Relaxed structures from a DFT study of these cases:
- N on O's site with added F near the interface of amorphous SiO2 on amorphous InGaZnO4 (model 2)
- N on O's site near the interface of amorphous SiO2 on amorphous InGaZnO4 (model 2)

They can include metastable forms and reference structures, such as a clean host or a free molecule. Learned potentials proposed many of the starting structures, and made any amorphous part.

A periodic cell (FGa20In20NO149Si35Zn20, charge +2, net moment 2 μB), relaxed in r2SCAN:
246
Lattice="11 0 0 0 11 0 0 0 26.7144" pbc="T T T"
In 8.418 5.841 0.008
In 0.005 9.128 0.032
Zn 9.061 1.256 0.21
O 7.023 1.532 0.183
O 3.562 9.116 0.157
Zn 10.817 3.598 0.5
O 7.268 4.023 0.506
O 6.737 6.952 0.717
Zn 5.899 0.197 0.86
O 6.822 9.533 0.869
O 9.755 10.652 1.002
Ga 2.567 10.576 1.089
Zn 2.681 7.624 1.202
O 9.759 7.944 1.283
O 3.981 6.294 1.631
O 4.256 0.159 1.743
Zn 2.471 2.565 1.663
O 9.657 2.534 1.799
O 1.468 9.24 1.806
O 1.148 4.135 1.883
O 9.127 5.43 2.012
O 1.655 0.911 2.17
In 8.501 9.335 2.244
Zn 10.757 6.678 2.265
Zn 10.611 0.775 2.428
In 7.934 3.523 2.511
In 5.738 6.717 2.543
O 1.518 6.889 2.942
O 3.549 3.34 3.006
In 2.86 5.273 3.083
O 6.688 2.119 3.407
O 7.477 7.727 3.409
Ga 4.604 10.336 3.384
In 0.079 3.608 3.552
O 6.813 5.138 3.6
Ga 1.687 8.669 3.613
O 8.957 10.893 3.58
Ga 8.535 6.098 3.732
O 3.605 8.811 3.661
O 6.395 10.273 3.737
Zn 4.876 2.427 3.992
Zn 1.935 0.903 4.258
O 0.163 1.717 4.274
O 9.234 4.17 4.277
O 10.081 6.896 4.331
Ga 7.396 0.748 4.438
O 4.479 6.263 4.362
O 3.885 0.669 4.463
O 0.95 10.077 4.62
O 1.571 4.651 4.973
Zn 10.134 0.148 5.144
Zn 6.945 8.749 5.052
Ga 5.805 5.177 5.275
Ga 3.784 7.72 5.392
O 1.873 7.865 5.492
O 4.661 3.667 5.628
O 8.669 1.396 5.744
In 0.376 6.359 5.853
O 5.101 8.998 5.931
Ga 2.806 3.669 6.042
O 6.739 6.72 6.068
O 6.208 0.985 6.17
O 2.32 1.882 6.244
In 9.138 3.338 6.2
O 8.306 9.589 6.17
In 4.378 0.003 6.411
O 7.161 4.196 6.39
Ga 1.112 9.53 6.461
O 0.011 0.031 6.931
O 9.634 5.361 6.91
O 4.104 6.651 6.967
Zn 6.113 2.744 7.138
O 2.731 9.918 7.236
Zn 7.883 0.321 7.264
Ga 7.836 5.818 7.265
Ga 0.848 1.587 7.367
Zn 5.678 7.741 7.423
O 10.902 8.416 7.512
O 10.699 3.019 7.614
Ga 9.06 8.808 7.628
O 2.834 4.072 7.845
O 1.267 6.183 7.813
Ga 3.065 5.91 8.245
Zn 10.978 4.774 8.403
O 8.255 7.338 8.381
O 4.507 0.594 8.479
O 7.654 1.899 8.504
Zn 3.439 2.386 8.673
O 8.3 10.02 8.87
O 1.734 1.475 9.013
O 5.3 3.109 8.975
O 7.222 5.177 8.987
O 5.421 8.666 9.01
Ga 0.637 7.626 9.144
In 3.592 9.68 9.107
O 2.525 7.746 9.567
O 10.55 6.228 9.703
In 6.017 1.206 9.811
O 4.11 5.704 9.827
Ga 8.72 5.976 9.848
Ga 8.682 2.534 9.922
Ga 5.679 4.688 9.873
O 10.05 1.322 10.03
Zn 9.668 10.44 10.181
In 6.983 8.825 10.343
Ga 0.738 1.795 10.461
O 9.219 4.182 10.531
O 0.045 9.021 10.455
F 1.044 3.722 10.834
N 3.519 2.585 10.879
O 3.248 10.502 10.938
Ga 3.679 7.13 11.098
O 7.472 1.985 11.247
O 8.05 7.057 11.187
O 6.003 10.584 11.178
O 4.422 1.971 11.442
Ga 2.698 4.091 11.715
O 5.975 4.727 11.7
O 8.548 9.711 11.68
O 5.356 7.859 11.776
In 1.458 9.937 11.752
O 0.916 1.044 12.078
Zn 10.056 4.696 12.21
O 2.981 5.77 12.277
In 9.655 8.059 12.359
O 2.768 8.269 12.351
In 7.383 0.284 12.634
Zn 6.994 3.358 12.622
O 10.819 6.377 12.613
In 4.359 9.763 12.61
In 6.709 6.403 12.757
Zn 1.455 7.07 13.247
O 2.575 3.457 13.404
O 0.348 9.008 13.43
O 8.218 4.666 13.531
O 6.214 1.982 13.653
O 10.38 3.384 13.732
O 2.423 10.56 13.779
O 8.921 0.643 13.88
In 0.999 2.018 13.906
O 8.185 7.504 13.863
O 5.65 10.575 14.039
In 3.456 5.092 14.354
O 5.286 6.234 14.374
Si 1.182 9.898 14.551
Si 9.197 3.997 14.702
Si 5.607 1.042 14.809
O 0.162 0.099 15.002
O 2.155 6.545 15.112
Si 9.512 10.943 15.171
O 4.124 1.487 15.27
O 9.059 9.408 15.338
Si 8.184 8.062 15.391
O 8.277 2.974 15.533
O 4.052 8.239 15.617
O 1.674 2.531 15.717
Si 5.327 7.247 15.69
O 9.881 4.976 15.81
O 6.608 8.193 15.759
O 1.513 8.997 15.834
O 6.569 1.065 16.122
Si 2.556 7.801 16.102
Si 3.177 2.417 16.181
O 3.93 3.974 16.164
O 9.161 0.704 16.54
O 8.8 7.155 16.547
Si 7.958 1.775 16.579
O 5.16 6.206 16.918
Si 9.414 5.794 17.144
Si 4.702 4.751 17.448
O 3.17 1.966 17.706
O 2.603 7.522 17.668
O 5.949 3.876 17.89
O 8.297 4.975 17.961
O 7.947 2.333 18.084
O 10.574 6.2 18.185
O 0.745 0.814 18.417
Si 7.421 3.773 18.576
O 3.654 4.882 18.634
Si 2.008 1.8 18.82
O 1.399 3.232 19.249
Si 2.597 7.953 19.237
O 9.854 9.807 19.265
O 3.014 9.491 19.479
Si 10.85 0.076 19.573
Si 10.869 6.591 19.745
O 1.135 7.585 19.785
O 2.875 1.118 20.005
Si 3.82 5.476 20.149
O 3.655 7.068 20.054
O 7.399 3.834 20.175
O 9.933 1.17 20.363
O 0.158 5.195 20.532
O 9.691 7.461 20.454
Si 2.553 10.632 20.549
Si 9.284 9.025 20.619
O 0.956 10.517 20.628
Si 1.279 4.025 20.659
O 5.3 5.258 20.671
O 2.692 4.74 21.028
O 7.691 9.09 20.973
Si 6.516 4.486 21.37
Si 9.395 0.631 21.805
O 0.998 2.888 21.77
O 9.816 10.017 21.85
O 7.773 0.587 21.905
O 3.17 10.511 22.008
O 7.367 5.547 22.204
Si 7.231 10.063 22.221
O 5.876 3.313 22.266
O 5.639 9.937 22.311
O 10.048 1.558 22.955
Si 4.395 10.667 23.023
Si 0.473 2.306 23.171
O 9.648 5.044 23.345
O 8.859 7.462 23.349
O 4.858 1.167 23.38
Si 8.289 5.938 23.468
Si 5.308 2.686 23.613
O 7.819 9.77 23.716
O 1.408 1.264 24.016
O 3.965 3.441 24.182
O 0.501 3.538 24.207
O 0.967 6.079 24.247
Si 10.806 4.962 24.439
Si 8.884 8.726 24.359
O 3.906 9.991 24.4
O 6.463 2.853 24.754
O 3.229 7.415 24.818
O 10.305 9.277 24.825
O 7.567 5.671 24.862
Si 2.06 6.441 25.383
O 5.603 8.373 25.437
Si 4.023 8.72 25.372
Si 1.233 1.317 25.634
Si 3.476 3.597 25.707
O 8.193 8.201 25.771
O 2.744 5.019 25.916
O 10.257 4.988 25.991
O 10.814 1.891 26.171
O 2.413 2.406 26.243
O 1.541 10.862 26.266
Si 6.38 2.973 26.365
Si 6.767 8.293 26.518
O 1.298 7.215 26.588
O 4.773 3.253 26.676

A periodic cell (FGa20In20NO149Si35Zn20), relaxed in r2SCAN:
246
Lattice="11 0 0 0 11 0 0 0 26.7144" pbc="T T T"
In 0.027 9.07 0.024
O 7.031 1.504 0.14
In 8.453 5.847 0.081
O 3.554 9.079 0.131
Zn 9.06 1.2 0.221
O 7.274 4.009 0.519
Zn 10.771 3.549 0.57
O 6.747 6.958 0.72
O 6.826 9.534 0.877
Zn 5.94 0.231 0.969
O 9.779 10.578 0.971
Ga 2.579 10.543 1.083
Zn 2.692 7.588 1.21
O 9.751 7.83 1.227
O 3.994 6.269 1.638
Zn 2.4 2.554 1.703
O 4.265 0.092 1.76
O 9.585 2.458 1.773
O 1.468 9.2 1.782
O 1.071 4.09 1.964
O 1.666 0.863 2.142
O 9.124 5.362 2.071
In 8.52 9.26 2.227
Zn 10.743 6.613 2.311
Zn 10.605 0.741 2.419
In 7.919 3.481 2.555
In 5.749 6.694 2.561
O 3.596 3.352 2.902
O 1.525 6.862 2.911
In 2.871 5.257 3.121
O 6.641 2.032 3.325
O 7.506 7.685 3.409
Ga 4.603 10.307 3.427
O 8.951 10.84 3.518
O 6.786 5.105 3.615
Ga 1.683 8.629 3.605
In 0.05 3.607 3.702
O 3.591 8.789 3.656
O 6.398 10.238 3.749
Ga 8.519 6.024 3.806
Zn 4.857 2.427 3.985
O 0.157 1.649 4.192
Zn 1.934 0.861 4.274
O 10.094 6.827 4.343
Ga 7.392 0.719 4.418
O 9.17 4.118 4.376
O 4.475 6.285 4.362
O 3.901 0.66 4.472
O 0.948 10.038 4.588
O 1.563 4.647 4.979
Zn 10.093 0.1 5.108
Zn 6.968 8.728 5.078
Ga 5.756 5.18 5.311
Ga 3.781 7.743 5.408
O 4.587 3.676 5.537
O 1.86 7.825 5.481
O 8.668 1.397 5.634
In 0.345 6.35 5.933
O 5.095 9.032 5.922
Ga 2.779 3.615 6.043
O 6.742 6.789 6.038
O 8.344 9.622 6.133
O 6.225 1.028 6.226
O 2.28 1.835 6.172
In 9.033 3.296 6.398
O 7.051 4.271 6.42
Ga 1.112 9.513 6.441
In 4.392 0.06 6.459
O 10.966 10.987 6.866
O 9.586 5.374 6.972
O 4.125 6.652 6.954
O 2.753 9.878 7.173
Zn 7.919 0.428 7.289
Zn 6.196 2.736 7.308
Ga 7.804 5.899 7.273
Ga 0.83 1.525 7.357
Zn 5.667 7.787 7.439
O 10.877 3.098 7.456
O 10.918 8.387 7.497
Ga 9.094 8.9 7.624
O 2.885 4.049 7.82
O 1.285 6.158 7.855
O 8.082 2.286 8.187
Ga 3.092 5.88 8.229
O 8.24 7.458 8.382
O 4.497 0.624 8.53
Zn 10.986 4.747 8.455
Zn 3.354 2.4 8.769
O 8.387 10.174 8.836
O 1.697 1.16 8.911
O 7.143 5.338 8.973
O 5.416 8.746 9.006
O 5.387 3.094 9.055
In 3.538 9.722 9.092
Ga 0.63 7.625 9.168
O 2.504 7.791 9.579
O 10.509 6.229 9.695
O 4.155 5.787 9.775
Ga 8.745 2.549 9.891
Ga 5.669 4.71 9.889
Ga 8.67 6.01 9.861
O 10.234 1.486 10.088
Zn 9.765 10.621 10.179
In 5.495 1.316 10.293
In 7.016 8.913 10.29
Ga 1.107 1.784 10.54
O 0.023 9.024 10.46
O 9.023 4.246 10.605
N 2.995 2.593 10.715
F 0.763 3.874 10.919
O 3.256 10.473 10.958
O 7.446 1.932 11.119
Ga 3.688 7.146 11.09
O 8.042 7.145 11.177
O 5.984 10.537 11.3
O 4.063 2.055 11.581
O 8.602 9.788 11.614
Ga 2.634 4.084 11.679
O 5.987 4.767 11.703
O 5.346 7.861 11.793
In 1.46 9.912 11.771
O 0.81 0.925 12.149
Zn 10.177 4.683 12.109
O 3.001 5.77 12.24
In 9.674 8.105 12.305
O 2.756 8.258 12.366
Zn 7.042 3.373 12.519
In 7.451 0.295 12.616
O 10.797 6.404 12.615
In 6.728 6.436 12.746
In 4.357 9.752 12.661
Zn 1.449 7.054 13.228
O 2.418 3.583 13.434
O 0.342 9.009 13.465
O 6.302 1.968 13.592
O 8.136 4.712 13.566
O 10.329 3.406 13.698
O 8.193 7.584 13.85
O 2.471 10.505 13.838
O 8.944 0.642 13.917
In 0.973 2.051 13.869
O 5.659 10.582 14.084
In 3.473 5.125 14.284
O 5.296 6.259 14.384
Si 1.192 9.892 14.576
Si 9.166 4.041 14.664
Si 5.642 1.074 14.765
O 0.182 0.09 15.053
O 2.167 6.553 15.109
O 4.169 1.583 15.205
Si 9.54 10.954 15.208
Si 8.187 8.091 15.389
O 9.059 9.435 15.418
O 8.291 3.012 15.547
O 4.054 8.258 15.641
O 1.662 2.469 15.717
Si 5.329 7.264 15.694
O 9.881 4.998 15.787
O 6.612 8.206 15.777
O 1.5 8.989 15.875
O 6.575 1.115 16.107
Si 3.181 2.443 16.13
Si 2.555 7.8 16.099
O 3.902 4.018 16.153
O 8.791 7.165 16.545
O 9.175 0.741 16.565
Si 7.967 1.806 16.569
O 5.162 6.231 16.934
Si 9.416 5.804 17.117
Si 4.693 4.769 17.427
O 3.205 1.986 17.665
O 2.611 7.498 17.669
O 5.946 3.903 17.878
O 8.31 4.992 17.966
O 7.938 2.352 18.087
O 10.585 6.202 18.163
O 0.78 0.807 18.39
Si 7.416 3.794 18.562
O 3.669 4.881 18.644
Si 2.046 1.8 18.772
O 1.421 3.216 19.239
Si 2.607 7.939 19.226
O 9.897 9.797 19.242
Si 10.883 0.077 19.544
O 3.027 9.478 19.468
Si 10.881 6.577 19.721
O 1.146 7.573 19.787
O 2.918 1.113 19.955
O 3.661 7.066 20.064
O 7.389 3.856 20.168
Si 3.827 5.473 20.155
O 9.954 1.165 20.329
O 9.704 7.451 20.434
O 0.163 5.176 20.506
Si 2.585 10.64 20.521
Si 1.288 4.009 20.646
Si 9.311 9.018 20.59
O 0.987 10.537 20.615
O 5.294 5.264 20.716
O 7.717 9.087 20.941
O 2.691 4.736 21.026
Si 6.511 4.466 21.384
Si 9.415 0.624 21.77
O 1.009 2.876 21.764
O 9.842 10.012 21.817
O 7.792 0.58 21.86
O 3.213 10.539 21.976
O 5.868 3.266 22.246
Si 7.259 10.056 22.194
O 7.354 5.496 22.264
O 5.667 9.919 22.29
O 10.057 1.546 22.926
Si 4.425 10.644 23.015
Si 0.483 2.288 23.166
O 8.828 7.45 23.34
O 4.91 1.127 23.415
O 9.651 5.036 23.377
Si 8.288 5.921 23.511
Si 5.329 2.663 23.621
O 7.862 9.782 23.683
O 1.408 1.242 24.009
O 3.973 3.399 24.177
O 0.495 3.512 24.205
O 0.979 6.037 24.252
Si 8.893 8.716 24.352
O 3.903 9.934 24.355
Si 10.81 4.932 24.472
O 6.493 2.877 24.741
O 3.254 7.369 24.793
O 10.335 9.217 24.801
O 7.6 5.683 24.922
Si 2.084 6.403 25.376
O 5.613 8.361 25.427
Si 4.029 8.685 25.358
Si 1.239 1.292 25.636
Si 3.49 3.555 25.71
O 8.187 8.243 25.762
O 2.769 4.986 25.908
O 10.271 4.95 26.022
O 10.82 1.86 26.174
O 2.416 2.382 26.233
O 1.563 10.832 26.242
Si 6.406 2.963 26.362
Si 6.767 8.301 26.524
O 1.325 7.185 26.57
O 4.795 3.216 26.656

A periodic cell (FGa20In20NO149Si35Zn20, charge -1, net moment 1 μB), relaxed in r2SCAN:
246
Lattice="11 0 0 0 11 0 0 0 26.7144" pbc="T T T"
In 10.995 9.091 0.015
O 3.46 9.159 0.01
In 8.421 5.913 0.096
Zn 9.035 1.221 0.243
O 7.012 1.54 0.177
O 7.234 4.057 0.543
Zn 10.723 3.581 0.595
O 6.665 7.018 0.678
O 6.81 9.59 0.874
O 9.755 10.594 0.982
Zn 5.939 0.294 1.078
Ga 2.541 10.576 1.079
Zn 2.676 7.645 1.191
O 9.708 7.84 1.199
O 3.962 6.329 1.643
Zn 2.347 2.579 1.736
O 4.231 0.071 1.779
O 9.561 2.466 1.792
O 1.456 9.214 1.786
O 1.028 4.109 1.982
O 1.624 0.881 2.15
O 9.097 5.391 2.066
In 8.494 9.293 2.236
Zn 10.716 6.635 2.301
Zn 10.566 0.755 2.468
In 7.902 3.502 2.566
In 5.726 6.732 2.557
O 3.604 3.398 2.85
O 1.494 6.883 2.911
In 2.858 5.293 3.138
O 6.622 2.024 3.29
O 7.484 7.713 3.399
Ga 4.574 10.319 3.468
O 6.766 5.132 3.598
Ga 1.65 8.645 3.628
O 8.957 10.857 3.554
In 0.042 3.636 3.748
O 3.56 8.806 3.67
O 6.385 10.267 3.715
Ga 8.494 6.043 3.817
Zn 4.835 2.441 3.951
O 0.167 1.679 4.237
Zn 1.915 0.864 4.297
O 10.069 6.853 4.325
Ga 7.363 0.744 4.446
O 9.143 4.135 4.377
O 4.465 6.321 4.374
O 3.863 0.687 4.477
O 0.913 10.066 4.615
O 1.582 4.643 4.973
Zn 6.936 8.768 5.073
Zn 10.091 0.167 5.191
Ga 5.76 5.207 5.301
Ga 3.762 7.79 5.429
O 4.601 3.692 5.481
O 1.829 7.857 5.48
O 8.64 1.427 5.656
In 0.293 6.36 5.928
O 5.075 9.1 5.927
O 6.76 6.802 6.015
Ga 2.82 3.642 6.065
O 8.294 9.683 6.145
O 6.171 1.064 6.181
O 2.381 1.84 6.281
In 9.024 3.318 6.442
O 7.025 4.3 6.428
In 4.296 0.159 6.527
Ga 1.093 9.53 6.475
O 0.041 0.06 6.946
O 9.56 5.381 6.954
O 4.098 6.773 6.985
Zn 7.822 0.454 7.322
Zn 6.119 2.767 7.271
Ga 7.801 5.909 7.308
O 2.705 9.904 7.261
O 10.906 3.105 7.411
Zn 5.718 7.821 7.404
Ga 0.928 1.577 7.466
O 10.844 8.418 7.472
Ga 9.025 8.904 7.62
O 3.011 4.236 7.755
O 1.224 6.197 7.783
O 7.998 2.307 8.178
Ga 3.041 6.055 8.284
O 8.146 7.484 8.377
Zn 0.121 4.684 8.525
O 4.713 0.292 8.575
O 8.346 10.164 8.861
O 5.314 3.058 9.011
O 7.209 5.237 9.016
O 1.744 1.53 9.135
Ga 0.56 7.574 9.112
O 5.43 8.463 9.118
In 3.635 9.525 9.116
Zn 3.125 3 9.203
O 2.459 7.669 9.516
O 10.454 6.201 9.673
O 4.181 5.735 9.785
Ga 8.547 2.548 9.917
F 1.529 4.29 9.916
Ga 5.676 4.646 9.894
O 9.996 1.415 10.03
Ga 8.685 5.876 9.972
Zn 9.748 10.517 10.233
In 5.277 1.268 10.31
In 7.058 8.888 10.259
O 10.977 8.914 10.444
Ga 0.71 1.783 10.618
O 9.119 4.148 10.669
O 3.764 2.535 11.018
O 3.299 10.348 10.987
O 7.257 1.95 11.157
Ga 3.694 6.83 11.215
O 8.055 7.099 11.216
O 5.952 10.502 11.31
O 5.997 4.769 11.708
In 1.499 9.668 11.722
O 8.574 9.723 11.664
N 1.003 3.172 11.896
O 5.291 7.714 11.899
O 0.527 0.5 11.989
Zn 10.505 4.476 12.058
Ga 2.85 3.5 12.237
O 2.692 7.981 12.315
O 2.992 5.415 12.384
In 9.676 8.02 12.354
In 7.44 0.256 12.614
Zn 6.804 3.325 12.661
O 10.73 6.262 12.673
In 4.389 9.548 12.665
In 6.785 6.422 12.806
Zn 1.425 6.797 13.26
O 0.33 8.862 13.499
In 0.209 1.73 13.655
O 6.309 1.783 13.676
O 9.865 3.307 13.69
O 7.755 4.736 13.812
O 2.499 10.269 13.76
O 9.084 0.529 13.908
O 3.694 3.298 13.883
O 8.198 7.63 13.952
O 5.692 10.392 14.093
In 3.804 5.293 14.336
O 5.459 6.502 14.502
Si 1.218 9.752 14.56
Si 8.877 4.022 14.749
Si 5.618 0.855 14.835
O 1.596 2.531 14.867
O 2.284 6.537 15.121
O 0.225 10.97 15.085
O 4.163 1.306 15.32
Si 9.581 10.872 15.288
Si 3.111 2.563 15.467
Si 8.2 8.073 15.508
O 9.118 9.384 15.598
O 8.049 2.984 15.676
O 9.768 4.891 15.822
O 4.088 8.302 15.845
Si 5.405 7.367 15.891
O 1.507 8.924 15.911
O 6.675 8.321 16.013
O 6.604 0.857 16.149
O 3.956 4.076 16.125
Si 2.583 7.761 16.164
O 9.216 0.786 16.554
Si 7.889 1.707 16.637
O 8.754 7.066 16.62
O 5.221 6.224 17.033
O 2.629 2.235 17.056
Si 9.389 5.705 17.176
Si 4.689 4.73 17.431
O 2.555 7.405 17.724
O 5.931 3.859 17.928
O 8.341 4.864 18.067
O 0.582 0.86 18.213
O 7.843 2.214 18.169
O 10.588 6.137 18.179
Si 1.889 1.869 18.392
Si 7.383 3.693 18.621
O 3.657 4.841 18.648
O 1.332 3.191 19.174
O 9.906 9.8 19.211
Si 2.584 7.894 19.266
O 2.953 1.086 19.368
Si 10.84 0.137 19.459
O 3.034 9.428 19.458
Si 10.868 6.541 19.735
O 1.118 7.557 19.835
O 3.628 7.013 20.11
O 7.357 3.767 20.228
Si 3.804 5.415 20.156
O 9.9 1.184 20.285
Si 2.636 10.782 20.269
O 9.684 7.442 20.41
O 0.146 5.142 20.527
O 1.041 10.711 20.477
Si 1.259 3.946 20.596
Si 9.325 9.021 20.556
O 5.265 5.208 20.739
O 7.729 9.095 20.906
O 2.665 4.655 21.001
Si 6.471 4.407 21.419
Si 9.406 0.626 21.73
O 1.004 2.809 21.722
O 3.328 10.925 21.711
O 7.784 0.579 21.82
O 9.877 10.023 21.768
Si 7.238 10.062 22.145
O 5.644 9.938 22.207
O 5.819 3.208 22.277
O 7.305 5.447 22.298
O 10.036 1.541 22.898
Si 4.392 10.691 22.893
Si 0.465 2.278 23.139
O 8.772 7.448 23.326
O 9.62 5.047 23.381
O 4.944 1.07 23.536
Si 8.25 5.916 23.522
O 7.842 9.79 23.631
Si 5.309 2.631 23.673
O 1.37 1.242 24.017
O 3.734 9.825 24.084
O 3.939 3.36 24.2
O 0.472 3.52 24.157
O 0.958 6.036 24.258
Si 8.849 8.721 24.33
Si 10.784 4.932 24.47
O 6.475 2.909 24.773
O 3.261 7.33 24.794
O 10.296 9.204 24.786
O 7.575 5.7 24.942
Si 3.96 8.73 25.255
Si 2.066 6.399 25.382
O 5.565 8.523 25.387
Si 1.179 1.318 25.641
Si 3.455 3.545 25.731
O 8.123 8.283 25.737
O 2.737 4.977 25.919
O 10.237 4.956 26.016
O 10.762 1.905 26.159
O 2.37 2.384 26.246
O 1.479 10.859 26.257
Si 6.381 2.994 26.395
Si 6.705 8.377 26.502
O 1.309 7.203 26.562
O 4.762 3.218 26.675

A periodic cell (FGa20In20NO149Si35Zn20, charge +3, net moment 1 μB), relaxed in r2SCAN:
246
Lattice="11 0 0 0 11 0 0 0 26.7144" pbc="T T T"
O 4.768 3.25 0.029
In 8.447 5.886 0.009
O 3.553 9.154 0.073
Zn 9.078 1.288 0.204
O 7.055 1.581 0.249
Zn 10.855 3.623 0.503
O 7.259 4.083 0.564
O 6.711 6.976 0.685
Zn 5.913 0.21 0.815
O 6.844 9.556 0.846
Ga 2.582 10.592 1.048
O 9.777 10.673 0.973
Zn 2.723 7.66 1.172
O 9.773 7.964 1.258
O 4.272 0.167 1.708
Zn 2.489 2.59 1.685
O 4.001 6.324 1.656
O 9.712 2.57 1.832
O 1.51 9.251 1.79
O 1.181 4.165 1.891
O 9.16 5.47 2.02
O 1.674 0.922 2.154
Zn 10.793 6.721 2.245
In 8.527 9.374 2.214
Zn 10.65 0.796 2.398
In 7.986 3.572 2.525
In 5.771 6.738 2.542
O 1.536 6.92 2.954
O 3.502 3.342 3.111
In 2.869 5.309 3.086
Ga 4.648 10.356 3.347
O 6.734 2.179 3.423
O 7.505 7.763 3.387
O 9.015 10.947 3.548
In 0.108 3.635 3.56
O 6.861 5.187 3.636
Ga 1.742 8.697 3.595
Ga 8.58 6.15 3.739
O 3.661 8.828 3.652
O 6.442 10.322 3.712
Zn 4.926 2.462 3.987
Zn 2.006 0.93 4.21
O 0.254 1.763 4.316
O 9.282 4.234 4.309
O 3.948 0.685 4.441
Ga 7.46 0.788 4.401
O 4.518 6.285 4.407
O 10.106 6.963 4.352
O 1.011 10.11 4.601
O 1.597 4.719 4.983
Zn 6.974 8.786 5.015
Zn 10.191 0.204 5.113
Ga 5.876 5.233 5.305
Ga 3.824 7.743 5.407
O 1.931 7.897 5.5
O 4.749 3.701 5.644
O 8.725 1.478 5.71
In 0.399 6.432 5.871
O 5.144 9.025 5.917
Ga 2.871 3.727 5.969
O 6.791 6.786 6.124
O 8.354 9.641 6.076
O 6.259 1.03 6.182
O 2.45 1.926 6.233
In 9.169 3.424 6.234
In 4.434 0.019 6.385
Ga 1.163 9.578 6.434
O 7.199 4.281 6.486
O 0.07 0.087 6.911
O 9.634 5.46 6.993
Zn 6.135 2.796 7.119
O 4.143 6.714 7.061
Zn 7.953 0.43 7.204
O 2.783 9.937 7.235
Ga 0.919 1.659 7.278
Ga 7.849 5.907 7.373
Zn 5.711 7.824 7.434
O 10.921 8.423 7.406
Ga 9.102 8.869 7.523
O 10.815 3.131 7.551
O 2.91 4.117 7.778
O 1.295 6.259 7.869
Ga 3.075 5.916 8.267
Zn 10.979 4.877 8.44
O 4.593 0.602 8.472
O 7.716 2.065 8.49
Zn 3.527 2.385 8.487
O 8.254 7.505 8.475
O 8.396 10.183 8.725
O 1.858 1.506 8.91
O 5.472 8.758 9.021
O 5.307 3.087 9.079
O 7.197 5.339 9.116
Ga 0.659 7.731 9.121
In 3.607 9.727 9.113
O 2.608 7.723 9.638
In 6.163 1.187 9.736
O 10.54 6.367 9.734
O 10.107 1.499 9.857
Ga 8.731 2.687 9.945
Zn 9.88 10.566 9.933
Ga 5.708 4.658 9.951
O 3.918 5.408 10.004
Ga 8.739 6.096 10.034
In 7.196 8.906 10.127
O 0.369 9.339 10.128
Ga 0.801 1.952 10.264
F 1.246 3.869 10.447
O 9.187 4.316 10.711
O 3.276 10.546 10.954
O 6.143 10.568 11.148
O 7.572 1.997 11.246
N 3.583 2.323 11.246
Ga 2.849 4.51 11.262
O 7.92 7.194 11.305
Ga 3.394 7.381 11.315
O 8.756 9.827 11.432
O 4.588 1.86 11.61
O 5.973 4.703 11.79
O 5.141 7.858 11.797
In 1.404 10.136 11.799
O 0.91 1.196 11.869
O 2.634 5.997 12.32
Zn 9.888 4.845 12.524
In 4.497 9.812 12.477
In 7.575 0.269 12.559
O 2.638 8.572 12.593
Zn 7.051 3.347 12.68
O 10.571 6.602 12.746
O 2.863 3.485 12.769
In 6.453 6.497 12.77
In 9.344 8.298 12.756
Zn 1.224 7.291 13.371
O 0.194 9.253 13.426
O 6.466 1.784 13.618
In 1.318 2.18 13.657
O 10.489 3.197 13.742
O 8.304 4.357 13.791
O 8.004 7.219 14.027
O 1.824 0.187 14.074
O 8.437 10.187 14.058
O 5.391 10.554 14.117
In 3.206 5.098 14.295
O 5.08 6.239 14.422
Si 5.493 1.058 14.706
Si 0.8 10.132 14.715
O 4.022 1.744 14.857
Si 9.335 3.612 14.854
O 2.022 6.638 15.1
O 2.071 3.456 15.176
O 10.573 10.883 15.433
Si 9.1 10.213 15.536
O 8.577 2.399 15.623
Si 8.033 7.534 15.641
O 3.959 8.305 15.655
Si 5.165 7.249 15.757
O 1.46 9.114 15.752
Si 3.281 2.685 15.947
O 6.528 8.075 15.887
O 9.189 8.632 15.909
O 10.039 4.586 15.957
Si 2.442 7.895 16.08
O 6.176 1.292 16.152
O 4.294 3.96 16.181
O 8.3 6.305 16.627
Si 7.705 1.477 16.668
O 8.324 10.995 16.683
O 4.978 6.294 17.034
O 2.692 1.908 17.183
Si 9.492 5.4 17.27
Si 4.931 4.754 17.482
O 2.415 7.588 17.637
O 6.381 4.191 17.789
O 10.541 6.296 18.112
O 7.725 2.035 18.167
O 0.548 0.795 18.297
O 8.898 4.364 18.336
Si 1.856 1.754 18.561
Si 7.565 3.551 18.699
O 3.918 4.543 18.694
O 1.355 3.178 19.13
Si 2.568 7.883 19.225
O 9.852 9.754 19.267
Si 10.796 0.06 19.549
O 2.913 1.036 19.548
O 3.053 9.382 19.559
Si 10.847 6.563 19.713
O 3.667 6.897 19.842
O 1.137 7.518 19.854
Si 3.852 5.333 20.127
O 9.879 1.143 20.346
O 7.28 3.633 20.259
O 0.107 5.118 20.423
O 9.673 7.417 20.448
Si 2.601 10.692 20.404
O 1.001 10.613 20.546
Si 1.231 3.951 20.56
Si 9.279 8.984 20.625
O 5.259 5.223 20.847
O 2.636 4.667 20.934
O 7.689 9.064 20.979
Si 6.474 4.375 21.45
O 0.975 2.818 21.688
Si 9.389 0.601 21.804
O 9.842 9.992 21.831
O 3.258 10.866 21.846
O 7.769 0.56 21.911
O 7.389 5.418 22.232
Si 7.21 10.042 22.212
O 5.837 3.193 22.332
O 5.616 9.941 22.272
O 10.056 1.53 22.943
Si 4.378 10.688 22.978
Si 0.484 2.284 23.127
O 9.684 5.044 23.334
O 8.824 7.434 23.32
Si 8.302 5.895 23.469
O 4.919 1.075 23.612
Si 5.314 2.627 23.716
O 7.806 9.744 23.702
O 1.414 1.258 24.004
O 0.534 3.53 24.149
O 3.963 3.398 24.237
O 3.747 9.84 24.194
O 1.003 6.062 24.256
Si 8.876 8.697 24.33
Si 10.838 4.947 24.427
O 6.476 2.891 24.828
O 10.303 9.238 24.788
O 7.6 5.643 24.876
O 3.3 7.317 24.861
Si 4.012 8.707 25.299
Si 2.079 6.405 25.409
O 5.616 8.482 25.391
Si 1.223 1.325 25.618
Si 3.475 3.572 25.755
O 8.193 8.185 25.754
O 2.723 4.979 25.976
O 10.278 4.979 25.978
O 10.813 1.923 26.158
O 2.415 2.376 26.27
O 1.51 10.865 26.253
Si 6.388 3.014 26.434
Si 6.761 8.32 26.489
O 1.318 7.216 26.594
In 0.019 9.136 26.705
